Relaxed point defects in InZr4N5 (I4/m)

Each is one defect in a periodic cell, named by the atoms that it adds and removes. Nearby atoms may have rearranged, and its site needn't be the most stable one. Unless it was free, the lattice is the bulk crystal's, which may come from another functional.

One interstitial H atom (HIn4N20Zr16), relaxed in r2SCAN with the lattice free:
41
Lattice="0 -7.3234 4.5883 7.3234 -7.3234 9.1766 0 14.6468 0" pbc="T T T"
Zr 0.767 -2.211 2.284
N 0.022 -0.002 2.296
N 1.472 2.945 2.293
Zr 0.765 5.118 2.286
N 1.459 10.266 2.288
Zr 1.461 -4.424 4.584
N 0.72 -2.194 4.577
Zr 2.905 -1.423 4.561
N 2.075 0.744 4.649
Zr 1.455 2.897 4.586
N 0.722 5.116 4.582
Zr 2.908 5.862 4.57
In 0.027 7.328 4.587
N 2.192 8.028 4.601
N 4.411 -5.734 6.809
N 2.92 5.732 6.809
Zr 2.243 -6.564 6.897
In 3.66 -3.639 6.871
N 2.959 -1.475 6.857
Zr 5.125 -0.758 6.888
Zr 2.205 0.756 6.888
N 4.371 1.473 6.857
In 3.671 3.637 6.871
Zr 5.088 6.562 6.897
H 3.665 -7.324 8.023
Zr 4.425 -5.902 9.15
N 5.256 -8.07 9.237
N 6.611 -5.131 9.165
N 3.665 -3.681 9.162
Zr 5.87 -2.901 9.172
N 5.139 -0.707 9.19
In 7.304 -0.007 9.176
Zr 4.423 1.459 9.158
N 6.609 2.205 9.17
N 3.666 3.679 9.162
Zr 5.875 4.424 9.174
N 5.871 -10.268 11.465
Zr 6.566 -5.12 11.462
N 5.859 -2.947 11.47
N 7.309 -0.001 11.472
Zr 6.564 2.209 11.461
